Relaxed structures from a DFT study of these cases:
- the reaction YCl2* + F* + HCl(g) → YCl3* + HF(g) at a top Y atom (originally bonded to 3 O and 3 F) on fluorinated bixbyite Y2O3(111), with 3.1 F per nm²
- the reaction YCl3* → Y vacancy + YCl3(g) at a top Y atom (originally bonded to 3 O and 3 F) on fluorinated bixbyite Y2O3(111), with 3.1 F per nm²
- the reaction Y* + 3 F* → Y vacancy + YF3(g) at a top Y atom (originally bonded to 3 O and 3 F) on fluorinated bixbyite Y2O3(111), with 3.1 F per nm²
- the reaction Y* + 3 F* + 3 HCl(g) → Y vacancy + YCl3(g) + 3 HF(g) at a top Y atom (originally bonded to 3 O and 3 F) on fluorinated bixbyite Y2O3(111), with 3.1 F per nm²
- the reaction YCl2* + F* + SiCl4(g) → YCl3* + SiFCl3(g) at a top Y atom (originally bonded to 3 O and 3 F) on fluorinated bixbyite Y2O3(111), with 3.1 F per nm²
- the reaction Y* + 3 F* + 3 SiCl4(g) → Y vacancy + YCl3(g) + 3 SiFCl3(g) at a top Y atom (originally bonded to 3 O and 3 F) on fluorinated bixbyite Y2O3(111), with 3.1 F per nm²
- a top Y atom (originally bonded to 3 O and 3 F) carrying 2 Cl (the surface has 2 F fewer) on fluorinated bixbyite Y2O3(111), with 3.1 F per nm²
- a top Y atom (originally bonded to 3 O and 3 F) carrying 3 Cl (the surface has 3 F fewer) on fluorinated bixbyite Y2O3(111), with 3.1 F per nm²

They can include metastable forms and reference structures, such as a clean host or a free molecule. Learned potentials proposed many of the starting structures, and made any amorphous part.

A slab (Cl3F9O66Y48), relaxed in r2SCAN+rVV10 with the first 43 atoms held:
126
Lattice="14.9658 0 0 -7.4829 12.9608 0 0 0 27.5" pbc="T T F"
F 4.047 0.017 6.001
F 12.923 3.493 6
F 5.474 9.456 6.006
F 0.049 6.609 6.212
F -1.782 9.61 6.212
F 1.732 9.696 6.212
O 3.622 6.319 6.573
O -3.82 6.661 6.574
O 0.197 12.935 6.573
O 10.936 0.109 6.799
O 9.258 3.16 6.781
O 2.113 3.43 6.799
O 5.593 3.358 6.781
O 7.597 6.435 6.781
O 9.4 9.412 6.8
Y -1.973 5.538 7.064
Y 3.67 8.479 7.064
Y -1.698 11.896 7.064
Y 3.773 2.04 7.223
Y 7.346 2.067 7.154
Y 11.31 2.242 7.223
Y 9.499 5.325 7.154
Y 5.602 5.561 7.154
Y 7.366 8.671 7.223
Y 0 8.637 7.348
Y 1.765 5.469 7.401
Y -3.626 8.694 7.401
Y 1.86 11.75 7.401
Y 0.272 2.369 7.498
Y -5.563 11.536 7.499
Y 5.291 12.004 7.497
O 1.866 0.789 7.745
O 13.347 1.215 7.743
O 7.237 10.947 7.746
O 5.519 0.789 8.097
O 11.52 4.381 8.097
O -0.263 4.499 8.07
O 5.409 7.783 8.095
O 3.713 10.479 8.072
O -3.451 10.934 8.072
O -1.658 7.551 8.281
O 1.77 7.746 8.28
O -0.112 10.617 8.281
O 7.58 2.314 9.293
O 5.698 5.235 9.293
O 9.169 5.404 9.293
O 11.041 1.938 9.462
O 3.643 2.425 9.462
O 7.764 8.589 9.462
O 2.037 5.152 9.617
O -4.038 8.616 9.617
O 1.999 12.145 9.618
O 0.247 2.134 9.722
O -5.755 11.675 9.723
O 5.507 12.103 9.722
Y 2.114 0.933 10.104
Y 13.098 1.359 10.103
Y 7.236 10.66 10.104
Y 5.632 1.339 10.183
Y 10.987 4.204 10.183
Y 5.828 7.41 10.182
Y 0.005 4.317 10.302
Y 7.483 4.318 10.329
Y -3.745 10.793 10.303
Y 3.738 10.803 10.303
Y 9.138 1.221 10.449
Y 3.974 4.432 10.449
Y 9.336 7.299 10.449
Y 1.875 7.289 10.512
Y -2.107 7.688 10.512
Y 0.23 10.936 10.512
O -0.231 6.475 10.887
O 1.987 9.519 10.888
O -1.758 9.918 10.888
O 4.026 0.018 10.984
O 12.934 3.473 10.983
O 5.487 9.461 10.984
O 7.196 0.053 11.163
O 11.318 6.202 11.163
O 3.932 6.697 11.163
O 5.795 3.232 11.361
O 9.267 3.399 11.361
O 7.386 6.323 11.361
O 13.197 0.865 12.374
O 1.636 1.095 12.375
O 7.615 10.992 12.375
O 9.523 0.851 12.54
O 0.269 4.1 12.523
O 3.461 4.283 12.539
O 9.464 7.818 12.54
O -4.065 10.674 12.524
O 3.794 11.139 12.524
O 1.626 7.464 12.828
O -1.83 7.816 12.828
O 0.203 10.633 12.828
Y -0.216 6.247 13.122
Y 2.178 9.646 13.123
Y -1.964 10.02 13.123
Y -1.813 3.197 13.199
Y 5.617 9.788 13.2
Y -3.805 12.928 13.2
Y 7.482 12.958 13.268
Y 3.644 6.415 13.397
Y -3.748 6.593 13.396
Y 0.102 12.906 13.397
Y 9.334 3.075 13.513
Y 5.481 3.335 13.513
Y 7.633 6.542 13.512
Y 11.26 0.17 13.554
Y 2.002 3.119 13.554
Y 9.186 9.663 13.555
O -2.085 5.221 13.81
O 4.001 8.541 13.81
O -1.917 12.151 13.811
O 7.349 2.182 13.885
O 9.398 5.27 13.883
O 5.7 5.5 13.883
O 3.851 1.989 14.017
O 11.315 2.336 14.016
O 7.282 8.627 14.017
F 1.929 5.236 14.536
F -3.908 8.67 14.534
F 1.981 12.008 14.535
Cl -0.093 2.11 15.116
Cl 5.699 11.822 15.116
Cl -5.609 11.982 15.116
